Relaxed structures from a DFT study of CHCCHCCH adsorbed on Si-terminated PtSi(011) (axes b < a < c)

They can include metastable forms and reference structures, such as a clean host or a free molecule. Learned potentials proposed many of the starting structures, and made any amorphous part.

A slab (C5H3Pt48Si48), relaxed in rev-vdW-DF2 with the first 48 atoms held:
104
Lattice="13.2958 0 0 -5.9615 11.8844 0 0 0 25" pbc="T T F"
Si 6.135 1.099 6
Si 12.101 1.52 6
Si 1.321 4.07 6
Si 7.286 4.491 6
Si -3.494 7.041 6
Si 2.472 7.462 6
Si 4.988 10.012 6
Si -2.342 10.433 6
Pt 3.877 0.831 6.859
Pt 8.06 2.352 6.859
Pt -0.938 3.802 6.859
Pt 3.245 5.323 6.859
Pt 7.544 6.773 6.859
Pt -1.569 8.294 6.859
Pt 2.729 9.744 6.859
Pt 6.912 11.265 6.859
Pt 10.164 0.376 7.21
Pt 1.167 1.826 7.21
Pt 5.35 3.347 7.21
Pt 9.648 4.797 7.21
Pt 0.535 6.318 7.21
Pt 4.834 7.768 7.21
Pt -4.279 9.289 7.21
Pt 0.019 10.739 7.21
Si 7.906 0.108 8.069
Si 10.422 2.658 8.069
Si 3.091 3.079 8.069
Si 5.607 5.629 8.069
Si -1.723 6.051 8.069
Si 0.793 8.601 8.069
Si 6.758 9.022 8.069
Si -4.021 11.572 8.069
Si 4.608 0.151 9.099
Si 7.124 2.701 9.099
Si -0.206 3.122 9.099
Si 2.31 5.672 9.099
Si 8.275 6.093 9.099
Si -2.505 8.643 9.099
Si 3.461 9.065 9.099
Si 5.977 11.615 9.099
Pt 0.567 0.984 9.958
Pt 4.866 2.433 9.958
Pt 9.049 3.955 9.958
Pt 0.051 5.405 9.958
Pt 4.234 6.926 9.958
Pt 8.533 8.376 9.958
Pt -0.58 9.897 9.958
Pt 3.719 11.347 9.958
Pt 1.54 7.905 10.207
Pt 6.946 0.49 10.268
Pt 11.168 1.955 10.302
Pt 2.136 3.445 10.267
Pt 6.365 4.936 10.265
Pt -2.683 6.404 10.276
Pt 5.815 9.383 10.267
Pt -3.277 10.876 10.257
Si 1.74 10.209 11.042
Si 2.831 1.301 11.117
Si -1.977 4.26 11.147
Si 4.143 4.593 11.132
Si 6.533 7.231 11.119
Si -0.73 7.616 11.07
Si 7.79 10.557 11.129
Si 8.941 1.646 11.155
Si -1.638 10.178 12.246
Si -0.481 1.222 12.312
Si 5.535 1.675 12.271
Si 8.11 4.193 12.31
Si 0.724 4.562 12.301
Si 3.278 7.093 12.257
Si 9.226 7.578 12.299
Si 4.409 10.537 12.275
Pt 0.868 6.896 12.844
Pt 0.381 11.35 12.949
Pt 5.254 8.332 13.015
Pt -3.923 9.898 13.049
Pt 1.528 2.407 13.065
Pt 5.769 3.946 13.062
Pt 2.478 9.253 13.083
Pt 3.567 0.452 13.197
Pt 10.488 0.89 13.19
Pt 3.032 4.84 13.215
Pt 10.081 5.409 13.154
Pt 7.295 6.355 13.205
Pt -1.772 7.921 13.222
Pt 6.685 10.812 13.222
Pt 7.866 1.924 13.27
Pt -1.24 3.394 13.261
Si 0.168 9.188 14.019
Si -0.922 5.777 14.145
Si 1.287 0.167 14.187
Si 3.838 2.718 14.193
Si 9.784 3.158 14.201
Si 4.992 6.094 14.161
Si 7.484 8.65 14.182
Si 2.495 11.555 14.157
C 1.436 9.116 15.446
C 2.491 10.055 15.355
H 3.403 9.843 15.932
C -0.498 6.183 15.971
C 0.518 6.979 16.181
C 1.525 7.854 16.181
H 2.493 7.561 16.613
H -1.265 5.998 16.732

A slab (C5H3Pt48Si48), relaxed in rev-vdW-DF2 with the first 48 atoms held:
104
Lattice="13.2958 0 0 -5.9615 11.8844 0 0 0 25" pbc="T T F"
Si 6.135 1.099 6
Si 12.101 1.52 6
Si 1.321 4.07 6
Si 7.286 4.491 6
Si -3.494 7.041 6
Si 2.472 7.462 6
Si 4.988 10.012 6
Si -2.342 10.433 6
Pt 3.877 0.831 6.859
Pt 8.06 2.352 6.859
Pt -0.938 3.802 6.859
Pt 3.245 5.323 6.859
Pt 7.544 6.773 6.859
Pt -1.569 8.294 6.859
Pt 2.729 9.744 6.859
Pt 6.912 11.265 6.859
Pt 10.164 0.376 7.21
Pt 1.167 1.826 7.21
Pt 5.35 3.347 7.21
Pt 9.648 4.797 7.21
Pt 0.535 6.318 7.21
Pt 4.834 7.768 7.21
Pt -4.279 9.289 7.21
Pt 0.019 10.739 7.21
Si 7.906 0.108 8.069
Si 10.422 2.658 8.069
Si 3.091 3.079 8.069
Si 5.607 5.629 8.069
Si -1.723 6.051 8.069
Si 0.793 8.601 8.069
Si 6.758 9.022 8.069
Si -4.021 11.572 8.069
Si 4.608 0.151 9.099
Si 7.124 2.701 9.099
Si -0.206 3.122 9.099
Si 2.31 5.672 9.099
Si 8.275 6.093 9.099
Si -2.505 8.643 9.099
Si 3.461 9.065 9.099
Si 5.977 11.615 9.099
Pt 0.567 0.984 9.958
Pt 4.866 2.433 9.958
Pt 9.049 3.955 9.958
Pt 0.051 5.405 9.958
Pt 4.234 6.926 9.958
Pt 8.533 8.376 9.958
Pt -0.58 9.897 9.958
Pt 3.719 11.347 9.958
Pt 6.967 0.475 10.249
Pt -3.301 10.869 10.215
Pt 11.173 1.96 10.257
Pt 2.13 3.462 10.282
Pt 6.346 4.933 10.29
Pt -2.676 6.416 10.267
Pt 1.559 7.901 10.283
Pt 5.798 9.387 10.258
Si 2.876 1.292 11.038
Si 8.947 1.643 11.13
Si -1.975 4.269 11.116
Si 6.502 7.246 11.129
Si -0.671 7.56 11.112
Si 1.728 10.206 11.112
Si 7.751 10.572 11.14
Si 4.117 4.626 11.15
Si 5.557 1.66 12.248
Si -1.564 10.085 12.246
Si -0.467 1.243 12.283
Si 8.004 4.192 12.303
Si 0.704 4.656 12.293
Si 3.214 7.201 12.299
Si 9.162 7.556 12.284
Si 4.401 10.583 12.322
Pt -3.932 9.875 12.938
Pt 1.532 2.436 12.996
Pt 10.005 5.393 13.025
Pt 5.211 8.418 13.047
Pt 0.427 11.327 12.966
Pt 3.645 0.376 13.076
Pt 10.532 0.998 13.07
Pt 7.827 1.907 13.21
Pt -1.249 3.417 13.2
Pt 5.658 3.903 13.154
Pt 7.202 6.34 13.209
Pt 0.887 6.935 13.152
Pt -1.808 7.824 13.179
Pt 2.428 9.36 13.239
Pt 3.02 4.943 13.253
Pt 6.738 10.877 13.32
Si 1.389 0.266 14.136
Si 3.677 2.711 14.117
Si 0.112 9.119 14.129
Si 9.763 3.164 14.182
Si -1.024 5.689 14.184
Si 4.949 6.172 14.19
Si 7.48 8.657 14.152
Si 2.654 11.64 14.167
C 3.827 1.229 15.289
C 2.868 0.198 15.394
H 4.785 1.066 15.803
C -0.38 9.768 15.85
C -1.574 10.261 16.064
C -2.786 10.792 16.068
H -3.629 10.207 16.453
H 0.422 9.882 16.591

A slab (C5H3Pt48Si48), relaxed in rev-vdW-DF2 with the first 48 atoms held:
104
Lattice="13.2958 0 0 -5.9615 11.8844 0 0 0 25" pbc="T T F"
Si 6.135 1.099 6
Si 12.101 1.52 6
Si 1.321 4.07 6
Si 7.286 4.491 6
Si -3.494 7.041 6
Si 2.472 7.462 6
Si 4.988 10.012 6
Si -2.342 10.433 6
Pt 3.877 0.831 6.859
Pt 8.06 2.352 6.859
Pt -0.938 3.802 6.859
Pt 3.245 5.323 6.859
Pt 7.544 6.773 6.859
Pt -1.569 8.294 6.859
Pt 2.729 9.744 6.859
Pt 6.912 11.265 6.859
Pt 10.164 0.376 7.21
Pt 1.167 1.826 7.21
Pt 5.35 3.347 7.21
Pt 9.648 4.797 7.21
Pt 0.535 6.318 7.21
Pt 4.834 7.768 7.21
Pt -4.279 9.289 7.21
Pt 0.019 10.739 7.21
Si 7.906 0.108 8.069
Si 10.422 2.658 8.069
Si 3.091 3.079 8.069
Si 5.607 5.629 8.069
Si -1.723 6.051 8.069
Si 0.793 8.601 8.069
Si 6.758 9.022 8.069
Si -4.021 11.572 8.069
Si 4.608 0.151 9.099
Si 7.124 2.701 9.099
Si -0.206 3.122 9.099
Si 2.31 5.672 9.099
Si 8.275 6.093 9.099
Si -2.505 8.643 9.099
Si 3.461 9.065 9.099
Si 5.977 11.615 9.099
Pt 0.567 0.984 9.958
Pt 4.866 2.433 9.958
Pt 9.049 3.955 9.958
Pt 0.051 5.405 9.958
Pt 4.234 6.926 9.958
Pt 8.533 8.376 9.958
Pt -0.58 9.897 9.958
Pt 3.719 11.347 9.958
Pt 2.134 3.436 10.207
Pt 6.95 0.462 10.257
Pt 11.176 1.969 10.267
Pt 6.379 4.943 10.268
Pt -2.682 6.417 10.265
Pt 1.538 7.919 10.267
Pt 5.795 9.373 10.302
Pt -3.275 10.873 10.276
Si 4.104 4.647 11.041
Si 2.893 1.277 11.069
Si 8.949 1.628 11.117
Si -1.992 4.277 11.133
Si -0.706 7.596 11.12
Si 1.703 10.211 11.129
Si 7.788 10.542 11.147
Si 6.518 7.244 11.155
Si 5.592 1.614 12.246
Si -0.486 1.206 12.301
Si 8.07 4.212 12.271
Si 0.63 4.624 12.257
Si 3.201 7.179 12.275
Si 9.167 7.642 12.31
Si -1.603 10.157 12.299
Si 4.402 10.515 12.312
Pt 1.535 2.382 12.846
Pt 5.734 3.943 12.947
Pt 0.851 6.945 13.014
Pt 0.404 11.329 13.05
Pt 10.522 0.959 13.064
Pt 2.921 4.878 13.083
Pt 9.996 5.44 13.062
Pt 3.634 0.481 13.22
Pt 7.86 1.905 13.197
Pt -1.273 3.394 13.214
Pt -1.831 7.883 13.205
Pt 5.148 8.287 13.191
Pt 2.426 9.337 13.222
Pt -3.926 9.95 13.153
Pt 7.248 6.407 13.27
Pt 6.684 10.81 13.261
Si 3.897 2.783 14.018
Si 1.338 0.279 14.145
Si 9.764 3.163 14.192
Si -1.031 5.708 14.163
Si 4.968 5.923 14.158
Si 7.492 8.674 14.201
Si 0.136 9.081 14.182
Si 2.666 11.624 14.187
C 3.268 3.88 15.449
C 3.635 5.244 15.361
H 3.038 5.961 15.942
C 1.513 0.837 15.972
C 1.77 2.1 16.186
C 2.101 3.393 16.187
H 1.41 4.126 16.624
H 1.688 0.065 16.731

A slab (C5H3Pt48Si48), relaxed in rev-vdW-DF2 with the first 48 atoms held:
104
Lattice="13.2958 0 0 -5.9615 11.8844 0 0 0 25" pbc="T T F"
Si 6.135 1.099 6
Si 12.101 1.52 6
Si 1.321 4.07 6
Si 7.286 4.491 6
Si -3.494 7.041 6
Si 2.472 7.462 6
Si 4.988 10.012 6
Si -2.342 10.433 6
Pt 3.877 0.831 6.859
Pt 8.06 2.352 6.859
Pt -0.938 3.802 6.859
Pt 3.245 5.323 6.859
Pt 7.544 6.773 6.859
Pt -1.569 8.294 6.859
Pt 2.729 9.744 6.859
Pt 6.912 11.265 6.859
Pt 10.164 0.376 7.21
Pt 1.167 1.826 7.21
Pt 5.35 3.347 7.21
Pt 9.648 4.797 7.21
Pt 0.535 6.318 7.21
Pt 4.834 7.768 7.21
Pt -4.279 9.289 7.21
Pt 0.019 10.739 7.21
Si 7.906 0.108 8.069
Si 10.422 2.658 8.069
Si 3.091 3.079 8.069
Si 5.607 5.629 8.069
Si -1.723 6.051 8.069
Si 0.793 8.601 8.069
Si 6.758 9.022 8.069
Si -4.021 11.572 8.069
Si 4.608 0.151 9.099
Si 7.124 2.701 9.099
Si -0.206 3.122 9.099
Si 2.31 5.672 9.099
Si 8.275 6.093 9.099
Si -2.505 8.643 9.099
Si 3.461 9.065 9.099
Si 5.977 11.615 9.099
Pt 0.567 0.984 9.958
Pt 4.866 2.433 9.958
Pt 9.049 3.955 9.958
Pt 0.051 5.405 9.958
Pt 4.234 6.926 9.958
Pt 8.533 8.376 9.958
Pt -0.58 9.897 9.958
Pt 3.719 11.347 9.958
Pt 5.796 9.409 10.194
Pt 6.946 0.474 10.264
Pt 11.165 1.969 10.262
Pt 2.135 3.442 10.297
Pt 6.339 4.924 10.28
Pt -2.672 6.407 10.261
Pt 1.542 7.906 10.268
Pt -3.249 10.867 10.29
Si 6.533 7.24 10.997
Si 7.796 10.568 11.034
Si 2.85 1.303 11.141
Si 8.933 1.637 11.125
Si -1.955 4.263 11.12
Si -0.688 7.578 11.128
Si 1.673 10.217 11.12
Si 4.116 4.601 11.198
Si -0.438 1.239 12.294
Si 5.483 1.674 12.314
Si 8.034 4.138 12.27
Si 0.767 4.603 12.323
Si 3.176 7.148 12.308
Si 9.21 7.543 12.264
Si -1.64 10.144 12.3
Si 4.305 10.585 12.266
Pt 5.175 8.37 12.787
Pt 10.529 0.981 13.048
Pt 10.024 5.366 13.024
Pt 0.333 11.358 13.036
Pt 7.245 6.324 13.054
Pt 0.881 6.917 13.073
Pt -3.982 9.816 13.093
Pt 6.661 10.807 13.066
Pt 7.808 1.889 13.209
Pt 1.52 2.413 13.152
Pt -1.227 3.395 13.213
Pt 5.686 3.945 13.166
Pt -1.81 7.847 13.204
Pt 2.375 9.344 13.203
Pt 3.519 0.424 13.253
Pt 3.07 4.945 13.359
Si 7.34 8.573 14.013
Si 1.24 0.081 14.172
Si 3.804 2.706 14.189
Si 9.772 3.114 14.164
Si -1.022 5.683 14.169
Si 5.131 6.297 14.237
Si 0.107 9.111 14.183
Si 2.627 11.624 14.176
C 5.428 7.478 15.746
C 6.426 8.427 15.695
C -4.971 11.469 16
C 7.389 10.601 16.3
H 4.675 7.547 16.544
C 6.46 9.659 16.484
H -4.119 11.631 16.673
H 5.594 9.891 17.119
